Relaxed structures from a DFT study of atomic Cl adsorbed on chlorinated monoclinic HfO2(-111), with 2.3 terminal Cl and 6.9 bridging Cl per nm²

They can include metastable forms and reference structures, such as a clean host or a free molecule. Learned potentials proposed many of the starting structures, and made any amorphous part.

A slab (Cl25Hf36O60, net moment 1 μB), relaxed in r2SCAN+rVV10 with the first 42 atoms held:
121
Lattice="11.8704 0 0 -4.9449 11.0328 0 0 0 28" pbc="T T F"
Cl 4.511 2.11 5
Cl -1.092 5.788 5.001
Cl 5.171 9.465 5
Cl -0.351 2.509 5.469
Cl 5.913 6.187 5.468
Cl 0.31 9.863 5.469
Cl 7.944 3.608 5.684
Cl 2.34 7.286 5.684
Cl -3.265 10.963 5.684
Cl 7.888 0.628 5.99
Cl 2.283 4.305 5.99
Cl -3.322 7.982 5.99
O 10.39 0.469 7.192
Hf 9.594 2.335 7.177
O 4.785 4.146 7.191
Hf 3.989 6.012 7.177
O -0.821 7.824 7.192
Hf -1.616 9.69 7.177
Hf 3.752 2.41 7.281
Hf -1.853 6.087 7.281
Hf 4.412 9.765 7.281
O 4.139 0.48 7.472
O -1.466 4.158 7.473
O 4.799 7.835 7.473
Hf 6.124 0.074 7.667
Hf 0.519 3.752 7.667
Hf 6.784 7.429 7.666
O 1.78 2.051 7.759
O 8.045 5.729 7.76
O 2.44 9.406 7.759
Hf 0.452 0.42 7.875
Hf 6.717 4.098 7.874
Hf 1.112 7.775 7.874
O 5.896 2.092 8.122
O 0.29 5.77 8.122
O 6.556 9.447 8.122
O -0.585 2.196 8.509
O 5.681 5.873 8.509
O 0.076 9.551 8.509
O 8.383 2.891 8.671
O 2.777 6.569 8.671
O -2.828 10.246 8.671
O 3.763 2.921 9.389
O -1.847 6.602 9.387
O 4.42 10.274 9.386
O 6.624 0.189 9.747
O 1.021 3.868 9.746
O 7.281 7.545 9.748
O 0.228 0.29 9.985
O 6.493 3.966 9.985
O 0.89 7.646 9.986
Hf 5.445 2.027 10.276
Hf -0.17 5.714 10.284
Hf 6.1 9.386 10.282
O 4.193 0.411 10.448
O -1.411 4.087 10.447
O 4.85 7.762 10.45
Hf -0.274 2.314 10.624
Hf 5.991 5.992 10.624
Hf 0.385 9.673 10.63
Hf 8.529 3.482 10.665
Hf 2.922 7.154 10.669
Hf -2.683 10.835 10.669
O 9.673 1.692 10.829
O 4.065 5.363 10.838
O -1.537 9.049 10.828
Hf 8.432 0.06 10.979
Hf 2.813 3.737 10.973
Hf -2.782 7.421 10.981
O 1.754 1.821 11.294
O 8.02 5.501 11.292
O 2.411 9.173 11.302
O 7.241 1.91 11.508
O 1.63 5.585 11.517
O -3.968 9.268 11.509
O 4.494 2.827 11.886
O -1.108 6.525 11.882
O 5.155 10.194 11.879
O -0.116 2.91 12.642
O 6.134 6.577 12.644
O 8.855 3.592 12.744
O 0.529 10.268 12.654
O 3.242 7.252 12.754
O -2.358 10.955 12.754
O 7.98 0.004 13.14
O 2.381 3.677 13.137
O -3.237 7.358 13.144
Hf 1.543 1.674 13.418
Hf 7.818 5.36 13.411
Hf 2.2 9.037 13.417
O 0.203 0.06 13.493
O 6.476 3.745 13.476
O 0.871 7.414 13.512
Hf 7.743 2.026 13.558
Hf 2.126 5.699 13.569
Hf -3.477 9.381 13.573
O 9.726 1.625 13.801
O -1.488 8.979 13.796
Hf 4.511 3.353 13.941
O 4.108 5.286 13.856
Hf -1.103 7.051 13.995
Hf 5.157 10.724 13.989
Hf -1.348 3.445 14.138
O -2.134 5.309 14.112
Hf 4.91 7.121 14.142
O 4.116 8.983 14.109
O 3.445 1.638 14.174
Hf -0.701 10.803 14.167
Cl 5.993 1.496 15.226
Cl 0.389 5.142 15.267
Cl 6.628 8.812 15.252
Cl 0.318 2.166 15.608
Cl 6.589 5.844 15.604
Cl 0.98 9.547 15.616
Cl 8.59 3.262 15.799
Cl 2.98 6.945 15.818
Cl -2.685 10.565 15.77
Cl 3.82 3.73 16.324
Cl -1.808 7.344 16.286
Cl 4.438 11.025 16.277
Cl 4.008 1.565 17.812

A slab (Cl25Hf36O60, net moment 1 μB), relaxed in r2SCAN+rVV10 with the first 42 atoms held:
121
Lattice="11.8704 0 0 -4.9449 11.0328 0 0 0 28" pbc="T T F"
Cl 4.511 2.11 5
Cl -1.092 5.788 5.001
Cl 5.171 9.465 5
Cl -0.351 2.509 5.469
Cl 5.913 6.187 5.468
Cl 0.31 9.863 5.469
Cl 7.944 3.608 5.684
Cl 2.34 7.286 5.684
Cl -3.265 10.963 5.684
Cl 7.888 0.628 5.99
Cl 2.283 4.305 5.99
Cl -3.322 7.982 5.99
O 10.39 0.469 7.192
Hf 9.594 2.335 7.177
O 4.785 4.146 7.191
Hf 3.989 6.012 7.177
O -0.821 7.824 7.192
Hf -1.616 9.69 7.177
Hf 3.752 2.41 7.281
Hf -1.853 6.087 7.281
Hf 4.412 9.765 7.281
O 4.139 0.48 7.472
O -1.466 4.158 7.473
O 4.799 7.835 7.473
Hf 6.124 0.074 7.667
Hf 0.519 3.752 7.667
Hf 6.784 7.429 7.666
O 1.78 2.051 7.759
O 8.045 5.729 7.76
O 2.44 9.406 7.759
Hf 0.452 0.42 7.875
Hf 6.717 4.098 7.874
Hf 1.112 7.775 7.874
O 5.896 2.092 8.122
O 0.29 5.77 8.122
O 6.556 9.447 8.122
O -0.585 2.196 8.509
O 5.681 5.873 8.509
O 0.076 9.551 8.509
O 8.383 2.891 8.671
O 2.777 6.569 8.671
O -2.828 10.246 8.671
O 3.762 2.921 9.389
O -1.847 6.6 9.388
O 4.419 10.275 9.389
O 6.625 0.19 9.747
O 1.019 3.868 9.746
O 7.283 7.545 9.748
O 0.229 0.289 9.985
O 6.494 3.966 9.986
O 0.89 7.645 9.985
Hf 5.444 2.029 10.279
Hf -0.17 5.712 10.284
Hf 6.098 9.387 10.284
O 4.193 0.411 10.452
O -1.413 4.087 10.45
O 4.852 7.763 10.452
Hf -0.275 2.315 10.622
Hf 5.993 5.992 10.624
Hf 0.388 9.67 10.624
Hf 8.527 3.478 10.669
Hf 2.923 7.155 10.668
Hf -2.682 10.832 10.667
O 9.672 1.692 10.826
O 4.066 5.365 10.833
O -1.538 9.048 10.827
Hf 8.431 0.061 10.984
Hf 2.816 3.741 10.975
Hf -2.782 7.418 10.982
O 1.756 1.82 11.292
O 8.02 5.499 11.296
O 2.417 9.172 11.299
O 7.239 1.907 11.517
O 1.631 5.587 11.515
O -3.971 9.264 11.517
O 4.497 2.842 11.885
O -1.108 6.525 11.882
O 5.158 10.2 11.882
O -0.119 2.905 12.64
O 6.136 6.576 12.644
O 0.538 10.26 12.641
O 8.846 3.586 12.749
O -2.365 10.944 12.75
O 3.244 7.254 12.752
O 7.975 0 13.148
O 2.374 3.681 13.137
O -3.237 7.357 13.147
Hf 1.543 1.676 13.409
Hf 7.815 5.357 13.415
Hf 2.21 9.032 13.415
O 0.209 0.056 13.507
O 6.475 3.736 13.489
O 0.869 7.415 13.509
Hf 7.737 2.021 13.577
Hf 2.126 5.702 13.57
Hf -3.477 9.378 13.575
O 9.723 1.621 13.794
O 4.108 5.29 13.843
O -1.492 8.98 13.803
Hf 4.51 3.36 13.951
Hf -1.103 7.05 13.994
Hf 5.162 10.723 13.994
O 3.456 1.634 14.118
Hf -1.354 3.444 14.136
O -2.136 5.308 14.108
Hf 4.916 7.117 14.146
O 4.13 8.98 14.107
Hf -0.693 10.802 14.136
Cl 5.965 1.494 15.255
Cl 0.384 5.142 15.266
Cl 6.646 8.823 15.272
Cl 0.311 2.164 15.604
Cl 6.577 5.838 15.603
Cl 0.98 9.542 15.604
Cl 8.588 3.259 15.795
Cl 2.978 6.949 15.811
Cl -2.618 10.612 15.808
Cl 3.692 3.644 16.303
Cl -1.815 7.345 16.284
Cl 4.427 11.027 16.277
Cl 5.665 3.398 18.065

A slab (Cl25Hf36O60, net moment 1 μB), relaxed in r2SCAN+rVV10 with the first 42 atoms held:
121
Lattice="11.8704 0 0 -4.9449 11.0328 0 0 0 28" pbc="T T F"
Cl 4.511 2.11 5
Cl -1.092 5.788 5.001
Cl 5.171 9.465 5
Cl -0.351 2.509 5.469
Cl 5.913 6.187 5.468
Cl 0.31 9.863 5.469
Cl 7.944 3.608 5.684
Cl 2.34 7.286 5.684
Cl -3.265 10.963 5.684
Cl 7.888 0.628 5.99
Cl 2.283 4.305 5.99
Cl -3.322 7.982 5.99
O 10.39 0.469 7.192
Hf 9.594 2.335 7.177
O 4.785 4.146 7.191
Hf 3.989 6.012 7.177
O -0.821 7.824 7.192
Hf -1.616 9.69 7.177
Hf 3.752 2.41 7.281
Hf -1.853 6.087 7.281
Hf 4.412 9.765 7.281
O 4.139 0.48 7.472
O -1.466 4.158 7.473
O 4.799 7.835 7.473
Hf 6.124 0.074 7.667
Hf 0.519 3.752 7.667
Hf 6.784 7.429 7.666
O 1.78 2.051 7.759
O 8.045 5.729 7.76
O 2.44 9.406 7.759
Hf 0.452 0.42 7.875
Hf 6.717 4.098 7.874
Hf 1.112 7.775 7.874
O 5.896 2.092 8.122
O 0.29 5.77 8.122
O 6.556 9.447 8.122
O -0.585 2.196 8.509
O 5.681 5.873 8.509
O 0.076 9.551 8.509
O 8.383 2.891 8.671
O 2.777 6.569 8.671
O -2.828 10.246 8.671
O 3.759 2.918 9.392
O -1.841 6.603 9.385
O 4.422 10.281 9.375
O 6.617 0.196 9.748
O 1.026 3.862 9.749
O 7.281 7.545 9.743
O 0.233 0.292 9.985
O 6.492 3.969 9.984
O 0.885 7.643 9.988
Hf 5.44 2.033 10.282
Hf -0.163 5.712 10.29
Hf 6.096 9.386 10.272
O -1.409 4.09 10.439
O 4.846 7.764 10.446
O 4.192 0.406 10.454
Hf -0.269 2.314 10.625
Hf 5.99 5.993 10.62
Hf 0.381 9.679 10.644
Hf 8.532 3.489 10.655
Hf 2.918 7.151 10.661
Hf -2.68 10.837 10.678
O 9.675 1.698 10.827
O 4.065 5.363 10.82
O -1.538 9.047 10.868
Hf 8.432 0.068 10.963
Hf 2.826 3.732 10.988
Hf -2.778 7.41 10.972
O 1.76 1.809 11.31
O 8.023 5.506 11.285
O 2.405 9.186 11.268
O 7.244 1.919 11.495
O 1.633 5.575 11.521
O -3.977 9.268 11.499
O 4.487 2.819 11.892
O -1.103 6.522 11.887
O 5.151 10.191 11.865
O -0.118 2.915 12.633
O 6.155 6.589 12.634
O 8.855 3.609 12.734
O 3.229 7.256 12.74
O 0.498 10.244 12.707
O -2.353 10.927 12.785
O 7.985 0.01 13.116
O -3.2 7.38 13.131
O 2.371 3.658 13.162
Hf 1.55 1.674 13.426
Hf 7.806 5.362 13.406
Hf 2.208 9.037 13.383
O 0.18 0.072 13.475
Hf 7.744 2.038 13.535
O 6.475 3.748 13.473
O 0.855 7.42 13.511
Hf -3.501 9.387 13.535
Hf 2.121 5.693 13.57
O 9.719 1.635 13.8
O 4.111 5.279 13.765
Hf 4.502 3.352 13.994
Hf -1.118 7.066 14.021
Hf 5.139 10.728 13.97
Hf -1.356 3.467 14.121
O -2.152 5.33 14.12
Hf 4.894 7.109 14.12
O -1.552 9.019 14.059
O 4.113 8.979 14.105
O 3.454 1.599 14.192
Hf -0.671 10.786 14.29
Cl 6.061 1.503 15.237
Cl 6.614 8.75 15.192
Cl 0.373 5.178 15.261
Cl 0.284 2.247 15.598
Cl 6.567 5.815 15.594
Cl 1.248 9.516 15.584
Cl 8.611 3.272 15.802
Cl 3.033 6.864 15.822
Cl -3.138 10.691 15.84
Cl 3.822 3.669 16.29
Cl 4.56 11.021 16.295
Cl -1.772 7.296 16.355
Cl -0.949 10.993 16.94

A slab (Cl25Hf36O60, net moment 1 μB), relaxed in r2SCAN+rVV10 with the first 42 atoms held:
121
Lattice="11.8704 0 0 -4.9449 11.0328 0 0 0 28" pbc="T T F"
Cl 4.511 2.11 5
Cl -1.092 5.788 5.001
Cl 5.171 9.465 5
Cl -0.351 2.509 5.469
Cl 5.913 6.187 5.468
Cl 0.31 9.863 5.469
Cl 7.944 3.608 5.684
Cl 2.34 7.286 5.684
Cl -3.265 10.963 5.684
Cl 7.888 0.628 5.99
Cl 2.283 4.305 5.99
Cl -3.322 7.982 5.99
O 10.39 0.469 7.192
Hf 9.594 2.335 7.177
O 4.785 4.146 7.191
Hf 3.989 6.012 7.177
O -0.821 7.824 7.192
Hf -1.616 9.69 7.177
Hf 3.752 2.41 7.281
Hf -1.853 6.087 7.281
Hf 4.412 9.765 7.281
O 4.139 0.48 7.472
O -1.466 4.158 7.473
O 4.799 7.835 7.473
Hf 6.124 0.074 7.667
Hf 0.519 3.752 7.667
Hf 6.784 7.429 7.666
O 1.78 2.051 7.759
O 8.045 5.729 7.76
O 2.44 9.406 7.759
Hf 0.452 0.42 7.875
Hf 6.717 4.098 7.874
Hf 1.112 7.775 7.874
O 5.896 2.092 8.122
O 0.29 5.77 8.122
O 6.556 9.447 8.122
O -0.585 2.196 8.509
O 5.681 5.873 8.509
O 0.076 9.551 8.509
O 8.383 2.891 8.671
O 2.777 6.569 8.671
O -2.828 10.246 8.671
O 3.76 2.92 9.386
O -1.843 6.599 9.389
O 4.418 10.279 9.387
O 6.622 0.19 9.748
O 1.019 3.867 9.747
O 7.286 7.545 9.746
O 0.231 0.291 9.986
O 6.494 3.967 9.984
O 0.887 7.644 9.985
Hf 5.44 2.031 10.282
Hf -0.16 5.705 10.276
Hf 6.095 9.391 10.283
O -1.412 4.088 10.448
O 4.854 7.765 10.446
O 4.19 0.407 10.45
Hf -0.275 2.318 10.63
Hf 5.991 5.992 10.623
Hf 0.386 9.669 10.624
Hf 8.527 3.479 10.668
Hf 2.924 7.159 10.665
Hf -2.683 10.832 10.669
O 9.673 1.694 10.828
O 4.068 5.369 10.829
O -1.54 9.04 10.838
Hf 8.429 0.066 10.981
Hf 2.827 3.737 10.979
Hf -2.792 7.415 10.973
O 1.751 1.818 11.302
O 8.02 5.499 11.293
O 2.414 9.179 11.292
O 7.242 1.913 11.509
O 1.636 5.588 11.508
O -3.976 9.263 11.516
O 4.495 2.838 11.879
O -1.112 6.505 11.886
O 5.157 10.202 11.881
O 6.148 6.588 12.642
O 0.529 10.255 12.644
O -0.131 2.913 12.654
O 3.25 7.27 12.744
O 8.852 3.6 12.754
O -2.362 10.93 12.753
O 7.973 0.003 13.143
O 2.375 3.682 13.14
O -3.225 7.355 13.137
Hf 1.54 1.682 13.417
Hf 7.809 5.352 13.417
Hf 2.213 9.037 13.411
O 0.211 0.059 13.511
O 6.468 3.738 13.493
O 0.871 7.423 13.476
Hf 7.733 2.026 13.574
Hf 2.138 5.704 13.557
Hf -3.479 9.377 13.567
O 9.723 1.624 13.794
O 4.121 5.303 13.801
Hf -1.095 7.03 13.94
O -1.498 8.964 13.855
Hf 4.497 3.369 13.989
Hf 5.162 10.729 13.994
O 3.456 1.628 14.109
Hf 4.917 7.123 14.139
O 4.131 8.987 14.112
Hf -0.695 10.799 14.142
Hf -1.362 3.448 14.167
O -2.161 5.316 14.174
Cl 0.387 5.174 15.225
Cl 5.968 1.458 15.252
Cl 6.654 8.82 15.266
Cl 0.318 2.189 15.616
Cl 6.585 5.844 15.608
Cl 0.983 9.519 15.604
Cl 8.528 3.208 15.77
Cl 2.984 6.94 15.799
Cl -2.625 10.623 15.818
Cl 3.781 3.669 16.278
Cl -1.794 7.408 16.321
Cl 4.458 11.022 16.285
Cl -1.596 5.247 17.812

A slab (Cl25Hf36O60, net moment 1 μB), relaxed in r2SCAN+rVV10 with the first 42 atoms held:
121
Lattice="11.8704 0 0 -4.9449 11.0328 0 0 0 28" pbc="T T F"
Cl 4.51 2.11 5
Cl -1.09 5.79 5
Cl 5.17 9.46 5
Cl -0.35 2.51 5.47
Cl 5.91 6.19 5.47
Cl 0.31 9.86 5.47
Cl 7.94 3.61 5.68
Cl 2.34 7.29 5.68
Cl -3.26 10.96 5.68
Cl 7.89 0.63 5.99
Cl 2.28 4.3 5.99
Cl -3.32 7.98 5.99
O 10.39 0.47 7.19
Hf 9.59 2.34 7.18
O 4.78 4.15 7.19
Hf 3.99 6.01 7.18
O -0.82 7.82 7.19
Hf -1.62 9.69 7.18
Hf 3.75 2.41 7.28
Hf -1.85 6.09 7.28
Hf 4.41 9.76 7.28
O 4.14 0.48 7.47
O -1.47 4.16 7.47
O 4.8 7.84 7.47
Hf 6.12 0.07 7.67
Hf 0.52 3.75 7.67
Hf 6.78 7.43 7.67
O 1.78 2.05 7.76
O 8.04 5.73 7.76
O 2.44 9.41 7.76
Hf 0.45 0.42 7.88
Hf 6.72 4.1 7.87
Hf 1.11 7.78 7.87
O 5.9 2.09 8.12
O 0.29 5.77 8.12
O 6.56 9.45 8.12
O -0.58 2.2 8.51
O 5.68 5.87 8.51
O 0.08 9.55 8.51
O 8.38 2.89 8.67
O 2.78 6.57 8.67
O -2.83 10.25 8.67
O 3.76 2.92 9.388
O -1.844 6.6 9.39
O 4.419 10.277 9.389
O 1.021 3.869 9.749
O 7.283 7.546 9.748
O 6.622 0.189 9.752
O 0.229 0.291 9.988
O 6.496 3.966 9.985
O 0.889 7.644 9.985
Hf 5.44 2.033 10.282
Hf -0.161 5.708 10.278
Hf 6.095 9.39 10.284
O 4.852 7.764 10.45
O 4.192 0.408 10.45
O -1.412 4.09 10.452
Hf -0.272 2.317 10.626
Hf 5.991 5.991 10.623
Hf 0.388 9.67 10.626
Hf 8.528 3.477 10.667
Hf 2.922 7.155 10.668
Hf -2.682 10.833 10.669
O 9.673 1.693 10.826
O 4.067 5.369 10.826
O -1.539 9.044 10.831
Hf 8.429 0.063 10.983
Hf 2.827 3.739 10.984
Hf -2.789 7.418 10.975
O 1.757 1.818 11.299
O 8.022 5.498 11.293
O 2.415 9.176 11.297
O 7.24 1.91 11.518
O 1.634 5.585 11.517
O -3.974 9.265 11.516
O 4.499 2.844 11.882
O -1.108 6.52 11.885
O 5.157 10.202 11.884
O -0.122 2.905 12.643
O 6.146 6.582 12.641
O 0.531 10.255 12.645
O 3.242 7.264 12.749
O 8.845 3.589 12.751
O -2.361 10.932 12.753
O 7.972 0.002 13.148
O 2.371 3.678 13.148
O -3.232 7.359 13.139
Hf 1.55 1.677 13.416
Hf 7.808 5.354 13.41
Hf 2.211 9.035 13.417
O 0.209 0.06 13.509
O 6.475 3.734 13.508
O 0.869 7.414 13.49
Hf 7.733 2.023 13.576
Hf 2.133 5.698 13.576
Hf -3.479 9.379 13.57
O 9.719 1.625 13.804
O 4.118 5.298 13.796
O -1.497 8.968 13.844
Hf 4.501 3.368 13.995
Hf -1.095 7.038 13.953
Hf 5.162 10.728 13.995
O 3.469 1.625 14.107
Hf -1.354 3.447 14.138
O -2.149 5.312 14.12
Hf 4.911 7.122 14.137
O 4.13 8.986 14.111
Hf -0.69 10.795 14.147
Cl 5.985 1.468 15.272
Cl 0.362 5.169 15.254
Cl 6.649 8.821 15.268
Cl 0.319 2.185 15.605
Cl 6.577 5.843 15.606
Cl 0.97 9.514 15.604
Cl 8.593 3.256 15.81
Cl 2.984 6.937 15.795
Cl -2.626 10.626 15.813
Cl 3.763 3.672 16.277
Cl -1.899 7.324 16.309
Cl 4.445 11.023 16.284
Cl 0.073 7.078 18.067
